Relaxed structures from a DFT study of interstitial F at the metastable form of the Σ5 (310)[001] symmetric tilt grain boundary in θ-CuAl2

They can include metastable forms and reference structures, such as a clean host or a free molecule. Learned potentials proposed many of the starting structures, and made any amorphous part.

A periodic cell (Al64Cu32F), relaxed in r2SCAN:
97
Lattice="12.0028 0 0 0 12.0028 0 0 0 9.5995" pbc="T T T"
Al 2.138 0.998 0.006
Al 8.075 1.035 0.006
Al 10.802 1.831 0.005
Al 5.104 2.124 0.007
F 0.052 3.084 0.006
Al 7.004 4.044 0.005
Al 1.306 4.336 0.007
Al 4.033 5.133 0.006
Al 9.97 5.17 0.006
Al 2.102 7.063 0.007
Al 8.078 7.057 0.005
Al 5.102 8.131 0.006
Al 11.097 8.134 0.006
Al 1.012 10.037 0.006
Al 7.006 10.04 0.005
Al 4.03 11.114 0.007
Al 10.006 11.107 0.005
Cu 0.071 0.08 1.215
Cu 6.062 0.078 1.207
Cu 3.056 3.066 1.216
Cu 9.052 3.102 1.216
Cu 0.035 6.087 1.217
Cu 6.049 6.089 1.208
Cu 3.06 9.081 1.208
Cu 9.048 9.09 1.207
Al 4.02 1.033 2.404
Al 7.005 2.127 2.403
Al 5.104 4.04 2.403
Al 8.089 5.135 2.408
Al 4.006 7.035 2.416
Al 10.004 7.047 2.407
Al 1.01 8.134 2.405
Al 7.007 8.13 2.405
Al 5.102 10.041 2.405
Al 11.098 10.036 2.401
Al 2.104 11.122 2.408
Al 8.102 11.132 2.413
Al 10.015 1.04 2.464
Al 1.038 2.101 2.512
Al 11.073 4.068 2.514
Al 2.097 5.128 2.467
Cu 0.057 0.055 3.614
Cu 6.055 0.081 3.605
Cu 3.085 3.079 3.615
Cu 9.026 3.087 3.615
Cu 0.047 6.115 3.616
Cu 6.053 6.089 3.606
Cu 3.058 9.086 3.606
Cu 9.051 9.085 3.603
Al 2.129 1.007 4.807
Al 8.092 1.033 4.808
Al 5.115 2.119 4.806
Al 11.097 2.127 4.805
Al 1.011 4.041 4.806
Al 6.993 4.049 4.805
Al 4.016 5.135 4.803
Al 9.979 5.161 4.805
Al 2.103 7.047 4.806
Al 8.084 7.053 4.806
Al 5.101 8.131 4.807
Al 11.093 8.146 4.806
Al 1.016 10.025 4.805
Al 7.007 10.04 4.804
Al 4.024 11.118 4.805
Al 10.005 11.124 4.805
Cu 0.058 0.053 5.995
Cu 6.055 0.079 6.005
Cu 3.082 3.08 5.996
Cu 9.023 3.088 5.996
Cu 0.049 6.113 5.997
Cu 6.053 6.087 6.006
Cu 3.057 9.085 6.008
Cu 9.05 9.084 6.005
Al 10.011 1.04 7.144
Al 1.035 2.1 7.098
Al 11.07 4.067 7.099
Al 2.094 5.127 7.147
Al 4.02 1.033 7.204
Al 7.005 2.127 7.208
Al 5.103 4.041 7.208
Al 8.088 5.135 7.207
Al 4.006 7.038 7.198
Al 10.004 7.048 7.203
Al 1.01 8.134 7.21
Al 7.006 8.129 7.206
Al 5.101 10.04 7.206
Al 11.098 10.036 7.207
Al 2.104 11.123 7.205
Al 8.102 11.135 7.196
Cu 0.07 0.081 8.395
Cu 6.059 0.079 8.403
Cu 3.057 3.066 8.396
Cu 9.053 3.102 8.395
Cu 0.034 6.088 8.397
Cu 6.046 6.09 8.404
Cu 3.06 9.08 8.405
Cu 9.049 9.09 8.403

A periodic cell (Al64Cu32F), relaxed in r2SCAN:
97
Lattice="12.0028 0 0 0 12.0028 0 0 0 9.5995" pbc="T T T"
Al 8.041 0.948 0.014
Al 6.963 9.96 0.003
Al 9.953 11.042 0.009
Al 11.003 2 0.058
Cu 3.169 2.838 1.204
Cu 8.969 2.984 1.216
F 1.504 4.503 1.204
Cu 6.043 6.022 1.191
Cu 11.843 6.167 1.204
Cu 3.022 9.039 1.194
Cu 9.002 9.01 1.202
Cu 6.01 11.999 1.205
Cu 11.99 11.969 1.213
Al 4.009 7.005 2.349
Al 3.972 0.888 2.449
Al 9.949 0.944 2.424
Al 6.926 2.053 2.415
Al 5.03 4.003 2.409
Al 8.037 5.032 2.411
Al 9.895 6.974 2.447
Al 1.005 8.027 2.413
Al 6.971 8.057 2.394
Al 11.059 9.924 2.413
Al 5.059 9.967 2.398
Al 2.033 11.034 2.414
Al 8.049 11.049 2.404
Al 0.945 1.971 2.456
Al 10.977 3.94 2.455
Al 2.185 5.183 2.737
Cu 2.999 2.982 3.603
Cu 8.972 2.993 3.62
Cu 6.008 6.019 3.599
Cu 11.988 5.995 3.605
Cu 3.021 9.005 3.601
Cu 9.001 9.019 3.608
Cu 6.02 11.999 3.61
Cu 11.996 11.969 3.618
Al 2.058 0.931 4.815
Al 8.046 0.952 4.812
Al 5.05 2.04 4.799
Al 11.029 2.023 4.805
Al 0.926 3.921 4.81
Al 6.942 3.959 4.804
Al 3.984 5.051 4.849
Al 9.935 5.06 4.816
Al 8.044 6.976 4.802
Al 11.046 8.046 4.8
Al 5.062 8.059 4.799
Al 0.962 9.94 4.807
Al 6.964 9.961 4.805
Al 3.974 11.043 4.803
Al 9.953 11.05 4.808
Al 2.051 6.981 4.853
Cu 6.005 0 6.005
Cu 3.011 2.998 6.002
Cu 8.992 2.995 6.011
Cu 6.02 6.01 5.996
Cu 12.001 6.008 6.005
Cu 3.014 9.018 5.998
Cu 9.007 9.006 6.002
Cu 11.998 11.991 6.009
Al 9.95 0.946 7.207
Al 3.966 0.959 7.207
Al 0.958 2.025 7.154
Al 6.968 2.03 7.204
Al 5.077 3.946 7.19
Al 11.028 3.955 7.158
Al 8.07 5.046 7.203
Al 2.083 5.084 7.197
Al 3.984 6.982 7.201
Al 9.963 6.966 7.208
Al 0.951 8.074 7.192
Al 6.966 8.054 7.194
Al 5.059 9.958 7.199
Al 11.038 9.966 7.204
Al 8.048 11.048 7.202
Al 2.047 11.069 7.2
Cu 11.991 0 8.406
Cu 3.024 3.011 8.402
Cu 9.004 2.987 8.408
Cu 0.01 6.023 8.404
Cu 6.04 6.013 8.387
Cu 3.016 9.04 8.389
Cu 8.992 9.01 8.396
Cu 6.011 11.99 8.399
Al 0.824 3.822 9.27
Al 2.004 0.979 9.594
Al 5.117 2.032 9.56
Al 6.975 3.974 9.595
Al 9.982 5.003 9.597
Al 4.035 5.065 9.551
Al 2.064 7.035 9.551
Al 8.086 6.953 9.592
Al 5.063 8.062 9.583
Al 11.039 8.117 9.558
Al 0.976 9.974 9.593
Al 3.953 11.085 9.594

A periodic cell (Al112Cu56F), relaxed in r2SCAN with the first 24 atoms held:
169
Lattice="9.5995 0 0 -2.3999 9.4891 0 0 0 26.8257" pbc="T T T"
Al 3.6 2.923 0.104
Al 8.4 2.923 0.104
Al -1.199 8.609 0.603
Al 3.6 8.609 0.603
Al 1.2 2.203 1.254
Al 6 2.203 1.254
Cu 0.021 4.552 1.333
Cu 2.38 4.552 1.333
Cu 4.82 4.552 1.333
Cu 7.179 4.552 1.333
Al 3.6 0.436 1.421
Al 8.4 0.436 1.421
Al 1.2 6.786 1.358
Al 6 6.786 1.358
Al 1.2 6.831 25.486
Al 6 6.831 25.486
Al 1.2 3.562 25.773
Al 6 3.562 25.773
Cu 0.025 1.041 26.032
Cu 2.376 1.041 26.032
Cu 4.824 1.041 26.032
Cu 7.175 1.041 26.032
Al -1.199 5.928 26.422
Al 3.6 5.928 26.422
Al 3.588 2.86 2.871
Al 8.387 2.86 2.869
Al -1.203 6.095 2.888
Al 3.597 6.098 2.883
Cu -0.005 8.316 2.969
Cu 2.394 8.31 2.975
Cu 4.795 8.317 2.97
Cu 7.195 8.311 2.974
Al 1.187 0.971 3.522
Al 5.985 0.97 3.521
Al 1.19 4.271 3.549
Al 5.99 4.269 3.549
Al 1.185 6.723 4.632
Al 5.983 6.721 4.63
Al 3.586 0.323 4.711
Al 8.387 0.325 4.71
Cu -0.023 2.597 5.045
Cu 4.778 2.595 5.05
Cu 7.182 2.59 5.047
Cu 2.381 2.593 5.052
Al -1.222 4.846 5.293
Al 3.577 4.847 5.287
Al -1.215 8.031 5.272
Al 3.586 8.025 5.276
Al 1.164 0.934 6.541
Al 5.975 0.931 6.543
Al 1.167 4.187 6.637
Al 5.979 4.183 6.638
Cu -0.03 6.417 6.894
Cu 2.37 6.412 6.895
Cu 4.772 6.405 6.894
Cu 7.172 6.419 6.89
Al 1.168 8.641 7.135
Al 5.963 8.643 7.132
Al 3.574 2.348 7.253
Al 8.369 2.352 7.263
Al 3.563 4.779 8.463
Al 8.364 4.779 8.463
Al -1.239 7.993 8.471
Al 3.567 7.979 8.486
Cu -0.046 0.705 8.769
Cu 2.359 0.704 8.764
Cu 4.769 0.696 8.77
Cu 7.171 0.704 8.772
Al 1.113 2.97 9.01
Al 6.015 2.973 9.014
Al 1.174 6.141 9.147
Al 5.957 6.139 9.142
Al 3.565 2.337 10.176
Al 8.357 2.221 10.448
Al 1.166 8.569 10.363
Al 5.957 8.552 10.356
Cu 2.356 4.448 10.734
Cu -0.053 4.509 10.708
Cu 4.759 4.464 10.736
Cu 7.172 4.521 10.715
Al -1.235 6.809 10.843
Al 3.558 6.778 10.855
Al 1.156 0.369 10.952
Al 5.964 0.383 10.968
Al 1.033 2.717 12.068
Al 6.073 2.738 12.066
Al 1.157 5.876 12.386
Al 5.957 5.912 12.375
Cu -0.019 8.389 12.609
Cu 2.343 8.385 12.612
Cu 4.786 8.445 12.624
Cu 7.13 8.458 12.63
Al 3.554 3.745 12.884
Al 8.356 3.699 12.992
F 3.558 1.906 13.137
Al -1.254 6.579 13.543
Al 3.57 6.576 13.57
Al 8.358 0.919 14.011
Al 3.562 0.507 14.257
Cu 2.336 4.879 14.73
Cu 4.779 4.881 14.729
Al 1.165 7.216 14.702
Al 5.953 7.277 14.684
Al 1.049 2.716 14.8
Al 6.07 2.722 14.802
Cu -0.031 4.967 14.79
Cu 7.138 4.976 14.792
Al 3.622 9.025 14.867
Al -1.304 9.051 14.858
Al 3.559 3.381 16.32
Al 8.357 3.402 16.338
Al 3.567 6.585 16.302
Al -1.232 6.654 16.311
Cu -0.045 1.18 16.433
Cu 2.354 1.178 16.384
Cu 4.773 1.175 16.381
Cu 7.17 1.169 16.422
Al 1.166 8.502 16.938
Al 5.969 8.513 16.949
Al 1.169 5.21 16.985
Al 5.957 5.215 16.98
Al 1.176 2.763 18.067
Al 5.97 2.76 18.063
Al -1.225 9.156 18.135
Al 3.558 9.157 18.136
Cu -0.027 6.893 18.488
Cu 2.376 6.887 18.477
Cu 4.772 6.896 18.477
Cu 7.175 6.89 18.484
Al 3.573 1.458 18.695
Al 8.373 1.464 18.72
Al 3.579 4.641 18.716
Al 8.38 4.648 18.728
Al 1.189 8.556 19.967
Al 5.988 8.553 19.972
Al 1.186 5.313 20.089
Al 5.973 5.313 20.084
Cu -0.012 3.082 20.326
Cu 2.388 3.084 20.324
Cu 4.786 3.079 20.319
Cu 7.186 3.09 20.327
Al 5.993 0.85 20.549
Al 1.195 0.85 20.552
Al -1.215 7.136 20.703
Al 3.585 7.135 20.696
Al 3.594 1.502 21.895
Al 8.39 1.502 21.892
Al 3.599 4.722 21.907
Al 8.4 4.726 21.912
Cu -0.009 8.786 22.188
Cu 2.403 8.788 22.188
Cu 4.789 8.783 22.185
Cu 7.202 8.789 22.19
Al 1.201 6.541 22.471
Al 5.997 6.54 22.468
Al 1.194 3.379 22.577
Al 5.996 3.382 22.575
Al 1.199 0.95 23.764
Al 5.999 0.95 23.762
Al -1.2 7.291 23.871
Al 3.602 7.297 23.878
Al 3.602 2.71 24.246
Al 8.403 2.71 24.245
Cu -0.004 5.029 24.174
Cu 2.41 5.027 24.171
Cu 4.794 5.029 24.173
Cu 7.209 5.026 24.173
Al 1.199 9.152 24.346
Al 5.997 9.152 24.346

A periodic cell (Al112Cu56F), relaxed in r2SCAN with the first 24 atoms held:
169
Lattice="9.5995 0 0 -2.3999 9.4891 0 0 0 26.8257" pbc="T T T"
Al 3.6 2.923 0.104
Al 8.4 2.923 0.104
Al -1.199 8.609 0.603
Al 3.6 8.609 0.603
Al 1.2 2.203 1.254
Al 6 2.203 1.254
Cu 0.021 4.552 1.333
Cu 2.38 4.552 1.333
Cu 4.82 4.552 1.333
Cu 7.179 4.552 1.333
Al 3.6 0.436 1.421
Al 8.4 0.436 1.421
Al 1.2 6.786 1.358
Al 6 6.786 1.358
Al 1.2 6.831 25.486
Al 6 6.831 25.486
Al 1.2 3.562 25.773
Al 6 3.562 25.773
Cu 0.025 1.041 26.032
Cu 2.376 1.041 26.032
Cu 4.824 1.041 26.032
Cu 7.175 1.041 26.032
Al -1.199 5.928 26.422
Al 3.6 5.928 26.422
Al 3.587 2.866 2.872
Al 8.39 2.866 2.87
Al -1.204 6.109 2.878
Al 3.6 6.108 2.877
Cu -0.006 8.329 2.976
Cu 2.394 8.319 2.971
Cu 4.796 8.329 2.962
Cu 7.196 8.326 2.977
Al 1.186 0.992 3.524
Al 5.985 0.983 3.527
Al 1.188 4.284 3.55
Al 5.991 4.29 3.544
Al 1.177 6.74 4.627
Al 5.991 6.743 4.619
Al 3.588 0.345 4.71
Al 8.387 0.347 4.708
Cu 4.777 2.622 5.043
Cu 7.185 2.622 5.046
Cu -0.021 2.619 5.055
Cu 2.379 2.61 5.055
Al -1.212 4.878 5.288
Al 3.57 4.867 5.284
Al 3.584 8.048 5.253
Al -1.213 8.073 5.284
Al 5.967 0.957 6.516
Al 1.169 0.981 6.585
Al 1.175 4.213 6.645
Al 5.975 4.235 6.606
Cu -0.026 6.452 6.894
Cu 2.371 6.451 6.879
Cu 4.772 6.451 6.865
Cu 7.175 6.459 6.88
Al 1.153 8.69 7.137
Al 5.983 8.687 7.14
Al 3.57 2.391 7.255
Al 8.372 2.39 7.257
Al 3.57 8.031 8.436
Al 3.563 4.824 8.453
Al 8.367 4.825 8.457
Al -1.237 8.046 8.456
Cu 4.762 0.733 8.732
Cu 7.163 0.738 8.723
Cu -0.039 0.781 8.845
Cu 2.362 0.783 8.847
Al 5.962 3.027 8.946
Al 1.161 3.043 9.043
Al 1.174 6.184 9.123
Al 5.963 6.183 9.109
Al 3.639 2.382 10.249
Al 8.282 2.375 10.25
Al 1.153 8.626 10.355
Al 5.97 8.598 10.354
Cu -0.055 4.534 10.739
Cu 2.378 4.531 10.742
Cu 4.768 4.54 10.706
Cu 7.154 4.533 10.708
Al -1.314 6.829 10.79
Al 3.653 6.843 10.793
Al 5.977 0.302 10.884
Al 1.146 0.308 10.975
Al 5.953 2.631 11.915
Al 1.172 6.295 12.013
F 1.147 1.71 12.091
Al 5.96 5.838 12.424
Al 1.154 3.447 12.59
Cu 4.785 8.425 12.622
Cu 7.131 8.372 12.635
Cu 2.352 8.5 12.643
Cu -0.017 8.445 12.656
Al 3.752 3.51 12.999
Al 8.156 3.495 12.999
Al -1.212 6.482 13.472
Al 3.541 6.523 13.477
Al 3.577 0.84 14.098
Al 8.348 0.803 14.087
Al 1.156 7.157 14.62
Al 5.96 2.65 14.721
Cu -0.029 4.796 14.678
Cu 2.354 4.829 14.676
Al 5.965 7.252 14.675
Cu 4.784 4.921 14.759
Cu 7.141 4.903 14.77
Al -1.232 8.974 14.87
Al 3.557 8.986 14.864
Al 1.179 2.743 15.218
Al -1.224 6.556 16.28
Al 3.569 6.572 16.277
Cu 4.776 1.125 16.41
Cu 7.158 1.126 16.406
Al 3.632 3.356 16.356
Al 8.307 3.353 16.364
Cu -0.048 1.086 16.453
Cu 2.388 1.075 16.456
Al 1.167 5.151 16.941
Al 1.177 8.422 16.893
Al 5.966 5.184 16.982
Al 5.962 8.453 16.954
Al 1.18 2.706 18.097
Al 5.974 2.723 18.078
Al 3.559 9.106 18.137
Al -1.22 9.083 18.159
Cu -0.022 6.826 18.459
Cu 2.377 6.827 18.455
Cu 7.178 6.845 18.482
Cu 4.771 6.856 18.486
Al 3.588 1.407 18.728
Al 8.364 1.417 18.727
Al 3.586 4.603 18.729
Al 8.374 4.603 18.734
Al 1.188 8.494 19.963
Al 5.988 8.507 19.977
Al 1.181 5.275 20.09
Al 5.981 5.271 20.08
Cu -0.012 3.042 20.328
Cu 2.388 3.048 20.331
Cu 4.788 3.044 20.335
Cu 7.186 3.05 20.341
Al 1.195 0.81 20.557
Al 5.994 0.813 20.551
Al -1.208 7.102 20.692
Al 3.581 7.102 20.695
Al 3.593 1.469 21.9
Al 8.392 1.469 21.901
Al 3.596 4.698 21.911
Al 8.399 4.699 21.911
Cu -0.01 8.752 22.188
Cu 2.403 8.759 22.187
Cu 4.79 8.754 22.191
Cu 7.202 8.757 22.197
Al 1.201 6.512 22.463
Al 5.999 6.512 22.465
Al 1.196 3.364 22.581
Al 5.994 3.359 22.585
Al 1.199 0.932 23.761
Al 5.999 0.93 23.764
Al -1.194 7.278 23.884
Al 3.598 7.28 23.882
Al 3.603 2.698 24.244
Al 8.404 2.699 24.243
Cu -0.005 5.017 24.173
Cu 2.41 5.016 24.174
Cu 4.795 5.018 24.175
Cu 7.209 5.017 24.172
Al 1.198 9.145 24.345
Al 5.997 9.149 24.35

A periodic cell (Al112Cu56F), relaxed in r2SCAN with the first 24 atoms held:
169
Lattice="9.5995 0 0 -2.3999 9.4891 0 0 0 26.8257" pbc="T T T"
Al 3.6 2.923 0.104
Al 8.4 2.923 0.104
Al -1.199 8.609 0.603
Al 3.6 8.609 0.603
Al 1.2 2.203 1.254
Al 6 2.203 1.254
Cu 0.021 4.552 1.333
Cu 2.38 4.552 1.333
Cu 4.82 4.552 1.333
Cu 7.179 4.552 1.333
Al 3.6 0.436 1.421
Al 8.4 0.436 1.421
Al 1.2 6.786 1.358
Al 6 6.786 1.358
Al 1.2 6.831 25.486
Al 6 6.831 25.486
Al 1.2 3.562 25.773
Al 6 3.562 25.773
Cu 0.025 1.041 26.032
Cu 2.376 1.041 26.032
Cu 4.824 1.041 26.032
Cu 7.175 1.041 26.032
Al -1.199 5.928 26.422
Al 3.6 5.928 26.422
Al 3.586 2.86 2.863
Al 8.385 2.859 2.865
Al -1.203 6.101 2.877
Al 3.596 6.1 2.878
Cu -0.007 8.319 2.959
Cu 2.393 8.313 2.969
Cu 4.792 8.319 2.963
Cu 7.192 8.311 2.971
Al 1.182 0.971 3.515
Al 5.986 0.971 3.518
Al 1.189 4.273 3.542
Al 5.99 4.268 3.546
Al 1.18 6.728 4.616
Al 5.982 6.72 4.617
Al 3.584 0.331 4.697
Al 8.386 0.328 4.705
Cu -0.026 2.601 5.04
Cu 2.379 2.594 5.036
Cu 4.775 2.597 5.039
Cu 7.179 2.593 5.046
Al -1.227 4.849 5.278
Al 3.58 4.846 5.28
Al -1.219 8.031 5.261
Al 3.583 8.036 5.261
Al 1.162 0.934 6.521
Al 5.964 0.934 6.538
Al 1.171 4.203 6.607
Al 5.97 4.183 6.636
Cu -0.032 6.419 6.871
Cu 2.37 6.429 6.869
Cu 4.769 6.422 6.87
Cu 7.168 6.415 6.88
Al 1.166 8.646 7.115
Al 5.958 8.646 7.124
Al 3.567 2.352 7.248
Al 8.361 2.358 7.257
Al 3.555 4.784 8.417
Al -1.242 7.995 8.45
Al 8.356 4.779 8.454
Al 3.559 7.978 8.486
Cu -0.049 0.71 8.746
Cu 2.364 0.708 8.73
Cu 4.751 0.702 8.762
Cu 7.159 0.705 8.766
Al 1.143 2.971 8.955
Al 5.962 2.956 9.009
Al 1.165 6.152 9.116
Al 5.977 6.166 9.118
Al 1.169 8.549 10.347
Al 3.546 2.239 10.382
Al 8.345 2.237 10.383
Al 5.948 8.557 10.355
Cu 4.777 4.532 10.601
Cu -0.06 4.515 10.694
Cu 2.349 4.474 10.661
Cu 7.165 4.467 10.752
Al -1.229 6.797 10.815
Al 1.165 0.287 10.885
Al 5.946 0.373 10.943
Al 3.537 6.796 10.881
Al 1.093 2.666 11.857
Al 5.871 2.708 12.063
Al 5.923 5.957 12.334
Al 1.203 5.834 12.404
Cu -0.018 8.414 12.634
Cu 2.335 8.431 12.621
Cu 4.792 8.488 12.631
Cu 7.145 8.459 12.64
Al 3.665 4.073 12.758
Al 8.296 3.524 12.99
F 1.786 2.228 13.474
Al -1.251 6.518 13.484
Al 3.58 6.674 13.635
Al 8.366 0.89 14.072
Al 3.597 0.389 14.376
Cu -0.022 4.886 14.712
Al 1.122 7.173 14.722
Al 6 7.268 14.689
Al 5.968 2.689 14.777
Cu 4.788 4.93 14.773
Cu 7.134 4.922 14.755
Cu 2.365 4.952 14.764
Al -1.306 8.97 14.931
Al 3.686 9.036 14.923
Al 1.161 2.801 15.102
Al 8.327 3.398 16.342
Al -1.233 6.568 16.305
Al 3.59 6.609 16.332
Cu -0.032 1.161 16.446
Cu 4.786 1.18 16.44
Cu 7.176 1.186 16.449
Al 3.591 3.394 16.355
Cu 2.375 1.142 16.478
Al 1.164 5.2 16.992
Al 5.975 5.212 16.988
Al 1.182 8.49 16.958
Al 5.977 8.508 16.965
Al 1.184 2.758 18.101
Al 5.981 2.768 18.094
Al -1.223 9.131 18.173
Al 3.58 9.149 18.161
Cu -0.02 6.877 18.488
Cu 2.384 6.885 18.487
Cu 4.785 6.887 18.497
Cu 7.185 6.878 18.495
Al 3.586 1.448 18.745
Al 8.38 1.454 18.738
Al 3.59 4.639 18.739
Al 8.383 4.639 18.744
Al 1.192 8.538 19.989
Al 5.996 8.544 19.985
Al 1.187 5.31 20.101
Al 5.987 5.304 20.096
Cu -0.007 3.076 20.339
Cu 2.393 3.084 20.343
Cu 4.794 3.076 20.34
Cu 7.193 3.08 20.35
Al 1.199 0.845 20.573
Al 5.998 0.846 20.568
Al -1.207 7.128 20.709
Al 3.588 7.132 20.709
Al 3.598 1.493 21.904
Al 8.398 1.493 21.906
Al 3.604 4.725 21.917
Al 8.401 4.72 21.922
Cu -0.008 8.775 22.202
Cu 2.405 8.783 22.2
Cu 4.793 8.778 22.196
Cu 7.206 8.779 22.202
Al 1.203 6.537 22.475
Al 5.999 6.533 22.473
Al 1.198 3.377 22.588
Al 5.999 3.379 22.591
Al 1.201 0.946 23.768
Al 6.001 0.945 23.767
Al -1.197 7.286 23.883
Al 3.602 7.293 23.882
Al 3.604 2.71 24.248
Al 8.404 2.709 24.25
Cu -0.003 5.025 24.178
Cu 2.411 5.027 24.176
Cu 4.795 5.029 24.179
Cu 7.211 5.025 24.181
Al 1.2 9.15 24.354
Al 5.998 9.151 24.352

A periodic cell (Al112Cu56F), relaxed in r2SCAN with the first 24 atoms held:
169
Lattice="9.5995 0 0 -2.3999 9.4891 0 0 0 26.8257" pbc="T T T"
Al 3.6 2.923 0.104
Al 8.4 2.923 0.104
Al -1.199 8.609 0.603
Al 3.6 8.609 0.603
Al 1.2 2.203 1.254
Al 6 2.203 1.254
Cu 0.021 4.552 1.333
Cu 2.38 4.552 1.333
Cu 4.82 4.552 1.333
Cu 7.179 4.552 1.333
Al 3.6 0.436 1.421
Al 8.4 0.436 1.421
Al 1.2 6.786 1.358
Al 6 6.786 1.358
Al 1.2 6.831 25.486
Al 6 6.831 25.486
Al 1.2 3.562 25.773
Al 6 3.562 25.773
Cu 0.025 1.041 26.032
Cu 2.376 1.041 26.032
Cu 4.824 1.041 26.032
Cu 7.175 1.041 26.032
Al -1.199 5.928 26.422
Al 3.6 5.928 26.422
Al 3.589 2.857 2.868
Al 8.388 2.856 2.866
Al -1.204 6.091 2.886
Al 3.596 6.094 2.884
Cu -0.006 8.309 2.966
Cu 2.394 8.305 2.972
Cu 4.795 8.313 2.969
Cu 7.194 8.307 2.972
Al 1.19 0.964 3.515
Al 5.982 0.966 3.514
Al 1.189 4.258 3.547
Al 5.992 4.253 3.543
Al 1.185 6.713 4.633
Al 5.982 6.71 4.614
Al 3.587 0.32 4.701
Al 8.385 0.318 4.703
Cu -0.022 2.58 5.047
Cu 2.383 2.583 5.048
Cu 4.778 2.588 5.046
Cu 7.182 2.578 5.044
Al -1.212 4.827 5.294
Al 3.574 4.832 5.287
Al -1.209 8.01 5.266
Al 3.582 8.014 5.269
Al 1.174 0.915 6.531
Al 5.968 0.923 6.537
Al 1.177 4.148 6.636
Al 5.975 4.158 6.644
Cu -0.03 6.403 6.904
Cu 2.379 6.406 6.904
Cu 4.778 6.386 6.867
Cu 7.167 6.389 6.862
Al 1.172 8.638 7.099
Al 5.965 8.627 7.11
Al 3.575 2.333 7.265
Al 8.368 2.353 7.26
Al 3.621 4.748 8.486
Al 8.315 4.758 8.488
Al -1.308 7.96 8.468
Al 3.643 7.969 8.463
Cu -0.048 0.699 8.742
Cu 7.178 0.705 8.748
Cu 2.365 0.666 8.752
Cu 4.77 0.667 8.761
Al 1.155 2.91 9.031
Al 5.981 2.932 9.03
Al 1.167 5.757 8.991
Al 5.971 6.073 9.12
F 1.166 7.253 9.959
Al 3.56 2.272 10.338
Al 5.967 8.53 10.338
Al 8.365 2.165 10.461
Al 1.168 8.913 10.573
Cu -0.057 4.429 10.755
Cu 2.379 4.446 10.765
Cu 4.774 4.415 10.76
Cu 7.163 4.401 10.757
Al 1.102 0.299 10.913
Al 6.031 0.308 10.919
Al -1.445 6.741 10.863
Al 3.786 6.75 10.852
Al 1.16 2.603 12.077
Al 5.956 2.611 12.102
Al 5.969 5.714 12.507
Al 1.151 5.576 12.577
Cu -0.025 8.544 12.699
Cu 2.356 8.549 12.703
Cu 4.799 8.45 12.651
Cu 7.132 8.457 12.656
Al 3.551 3.577 13.019
Al 8.368 3.579 13.018
Al -1.212 6.59 13.527
Al 3.534 6.584 13.517
Al 8.37 0.903 14.046
Al 3.566 0.929 14.103
Al 1.165 7.322 14.658
Al 5.96 7.302 14.683
Al 1.168 2.712 14.782
Al 5.964 2.716 14.8
Cu -0.024 4.946 14.8
Cu 2.348 4.951 14.8
Cu 4.78 4.957 14.771
Cu 7.145 4.954 14.77
Al -1.24 9.065 14.883
Al 3.571 9.067 14.879
Al 3.569 3.406 16.336
Al 8.361 3.405 16.338
Al -1.222 6.646 16.309
Al 3.573 6.647 16.306
Cu -0.03 1.195 16.413
Cu 2.367 1.194 16.433
Cu 4.771 1.197 16.435
Cu 7.171 1.189 16.411
Al 1.172 5.238 17.003
Al 5.971 5.242 16.987
Al 1.174 8.525 16.953
Al 5.976 8.53 16.958
Al 1.177 2.783 18.082
Al 5.98 2.787 18.076
Al -1.226 9.175 18.15
Al 3.576 9.175 18.153
Cu -0.02 6.911 18.495
Cu 2.385 6.908 18.491
Cu 4.78 6.911 18.489
Cu 7.184 6.906 18.487
Al 3.578 1.48 18.723
Al 8.378 1.479 18.715
Al 3.585 4.66 18.734
Al 8.387 4.66 18.733
Al 1.194 8.569 19.976
Al 5.993 8.572 19.975
Al 1.185 5.324 20.091
Al 5.986 5.324 20.087
Cu -0.009 3.093 20.335
Cu 2.391 3.101 20.34
Cu 4.791 3.095 20.333
Cu 7.19 3.1 20.334
Al 1.197 0.865 20.563
Al 5.998 0.865 20.562
Al -1.209 7.144 20.706
Al 3.593 7.145 20.706
Al 3.597 1.51 21.899
Al 8.395 1.509 21.898
Al 3.601 4.732 21.918
Al 8.399 4.734 21.917
Cu -0.007 8.792 22.192
Cu 2.406 8.796 22.195
Cu 4.792 8.792 22.191
Cu 7.206 8.795 22.194
Al 1.199 6.547 22.474
Al 6 6.546 22.473
Al 1.197 3.385 22.585
Al 5.996 3.385 22.583
Al 1.201 0.954 23.766
Al 6 0.956 23.765
Al -1.197 7.295 23.874
Al 3.603 7.301 23.88
Al 3.6 2.716 24.25
Al 8.402 2.714 24.248
Cu -0.006 5.032 24.177
Cu 2.409 5.031 24.175
Cu 4.795 5.033 24.177
Cu 7.209 5.031 24.175
Al 1.2 9.153 24.349
Al 5.998 9.154 24.348
